Relaxed surfaces of GaCoO3 (C2/m)

Miller indices refer to the conventional cell with roughly a = 11.8 Å, b = 2.9 Å, c = 5.7 Å, beta = 103.5°. A slab's termination, or an adsorbate's site, needn't be the most stable one. Unless it was free, the lattice is the bulk crystal's, which may come from another functional.

A (100) slab with H2O added as an adsorbate (8 Co, 8 Ga, 2 H and 25 O atoms), relaxed in r2SCAN with the first 12 atoms held:
43
Lattice="-5.9195 0 0 -2.9597 -5.7141 0 0 0 23.7848" pbc="T T F"
O -5.924 -5.454 5.799
O -2.965 -5.454 5.799
O -5.924 -3.027 5.809
O -2.965 -3.027 5.809
Co -7.404 -4.239 5.984
Co -4.445 -4.239 5.984
Ga -5.925 -1.378 6.689
Ga -2.965 -1.378 6.689
O -7.404 -4.269 7.814
O -4.444 -4.268 7.814
O -4.445 -1.405 7.763
O -1.485 -1.405 7.763
Ga -5.924 -4.149 8.858
Ga -2.964 -4.149 8.859
Co -4.445 -1.364 9.645
Co -1.484 -1.364 9.645
O -5.924 -2.571 9.794
O -2.965 -2.572 9.796
O -5.924 -0.099 9.758
O -2.965 -0.099 9.757
O -7.406 -4.432 11.499
O -4.442 -4.432 11.499
O -4.444 -1.193 11.537
O -1.486 -1.193 11.537
Co -5.924 -5.642 11.645
Co -2.965 -5.643 11.645
Ga -4.428 -2.856 12.446
Ga -1.502 -2.856 12.446
O -5.924 -5.607 13.528
O -2.964 -5.599 13.53
O -5.925 -2.758 13.474
O -2.965 -2.74 13.513
Ga -7.403 -5.647 14.592
Ga -4.446 -5.647 14.592
Co -5.925 -2.77 15.297
Co -2.964 -2.777 15.4
O -7.376 -4.017 15.519
O -4.472 -4.016 15.519
O -4.472 -1.554 15.506
O -1.457 -1.552 15.507
O -2.964 -2.969 17.349
H -3.734 -3.566 17.37
H -2.195 -3.568 17.371

A (100) slab with NH3 added as an adsorbate (8 Co, 8 Ga, 3 H, 1 N and 24 O atoms), relaxed in r2SCAN with the first 12 atoms held:
44
Lattice="-5.9195 0 0 -2.9597 -5.7141 0 0 0 23.7848" pbc="T T F"
O -5.924 -5.454 5.799
O -2.965 -5.454 5.799
O -5.924 -3.027 5.809
O -2.965 -3.027 5.809
Co -7.404 -4.239 5.984
Co -4.445 -4.239 5.984
Ga -5.925 -1.378 6.689
Ga -2.965 -1.378 6.689
O -7.404 -4.269 7.814
O -4.444 -4.268 7.814
O -4.445 -1.405 7.763
O -1.485 -1.405 7.763
Ga -5.924 -4.15 8.859
Ga -2.964 -4.148 8.858
Co -4.445 -1.364 9.646
Co -1.484 -1.364 9.646
O -5.924 -2.574 9.798
O -2.965 -2.571 9.794
O -5.925 -0.098 9.758
O -2.965 -0.1 9.759
O -7.401 -4.427 11.505
O -4.448 -4.427 11.505
O -4.447 -1.189 11.537
O -1.483 -1.188 11.537
Co -5.924 -5.64 11.646
Co -2.964 -5.635 11.644
Ga -7.385 -2.848 12.453
Ga -4.469 -2.849 12.454
O -5.924 -5.61 13.531
O -2.964 -5.611 13.53
O -5.928 -2.747 13.523
O -2.968 -2.747 13.48
Ga -7.404 -5.632 14.593
Ga -4.443 -5.638 14.593
Co -2.968 -2.772 15.305
Co -5.929 -2.775 15.438
O -7.441 -4.008 15.527
O -4.415 -4.013 15.524
O -4.418 -1.533 15.536
O -1.519 -1.537 15.538
N -5.906 -2.784 17.352
H -5.389 -3.608 17.637
H -5.42 -1.945 17.649
H -6.85 -2.805 17.714

A (100) slab with NH3 added as an adsorbate (8 Co, 8 Ga, 3 H, 1 N and 24 O atoms), relaxed in r2SCAN with the first 12 atoms held:
44
Lattice="-5.9195 0 0 -2.9597 -5.7141 0 0 0 23.7848" pbc="T T F"
O -5.924 -5.454 5.799
O -2.965 -5.454 5.799
O -5.924 -3.027 5.809
O -2.965 -3.027 5.809
Co -7.404 -4.239 5.984
Co -4.445 -4.239 5.984
Ga -5.925 -1.378 6.689
Ga -2.965 -1.378 6.689
O -7.404 -4.269 7.814
O -4.444 -4.268 7.814
O -4.445 -1.405 7.763
O -1.485 -1.405 7.763
Ga -5.924 -4.148 8.858
Ga -2.964 -4.147 8.858
Co -4.444 -1.363 9.645
Co -1.485 -1.363 9.645
O -5.924 -2.571 9.796
O -2.965 -2.57 9.793
O -5.924 -0.098 9.758
O -2.965 -0.098 9.758
O -7.403 -4.43 11.501
O -4.445 -4.43 11.501
O -4.445 -1.19 11.537
O -1.484 -1.19 11.537
Co -5.924 -5.641 11.645
Co -2.965 -5.639 11.644
Ga -7.384 -2.852 12.449
Ga -4.465 -2.853 12.449
O -5.925 -5.603 13.53
O -2.965 -5.609 13.529
O -5.924 -2.749 13.517
O -2.965 -2.744 13.475
Ga -7.405 -5.633 14.59
Ga -4.444 -5.633 14.59
Co -2.965 -2.768 15.298
Co -5.924 -2.772 15.431
O -7.438 -4.008 15.523
O -4.411 -4.008 15.523
O -4.414 -1.533 15.53
O -1.515 -1.532 15.53
N -5.929 -2.79 17.345
H -6.748 -3.317 17.628
H -5.082 -3.26 17.646
H -5.967 -1.841 17.694

A (100) slab (8 Co, 8 Ga and 24 O atoms), relaxed in r2SCAN with the first 12 atoms held:
40
Lattice="-5.9195 0 0 -2.9597 -5.7141 0 0 0 23.7848" pbc="T T F"
O -5.924 -5.454 5.799
O -2.965 -5.454 5.799
O -5.924 -3.027 5.809
O -2.965 -3.027 5.809
Co -7.404 -4.239 5.984
Co -4.445 -4.239 5.984
Ga -5.925 -1.378 6.689
Ga -2.965 -1.378 6.689
O -7.404 -4.269 7.814
O -4.444 -4.268 7.814
O -4.445 -1.405 7.763
O -1.485 -1.405 7.763
Ga -5.924 -4.149 8.859
Ga -2.964 -4.149 8.859
Co -4.444 -1.363 9.645
Co -1.485 -1.363 9.645
O -5.924 -2.572 9.797
O -2.965 -2.572 9.797
O -5.924 -0.1 9.757
O -2.965 -0.1 9.757
O -7.404 -4.432 11.495
O -4.444 -4.432 11.495
O -4.444 -1.19 11.535
O -1.485 -1.19 11.535
Co -5.924 -5.641 11.648
Co -2.965 -5.641 11.648
Ga -4.444 -2.854 12.434
Ga -1.485 -2.854 12.434
O -5.924 -5.599 13.53
O -2.965 -5.599 13.53
O -5.924 -2.736 13.478
O -2.965 -2.736 13.478
Ga -7.404 -5.625 14.604
Ga -4.445 -5.626 14.604
Co -5.924 -2.764 15.308
Co -2.965 -2.764 15.309
O -7.404 -3.977 15.484
O -4.445 -3.977 15.484
O -4.444 -1.549 15.493
O -1.485 -1.549 15.493
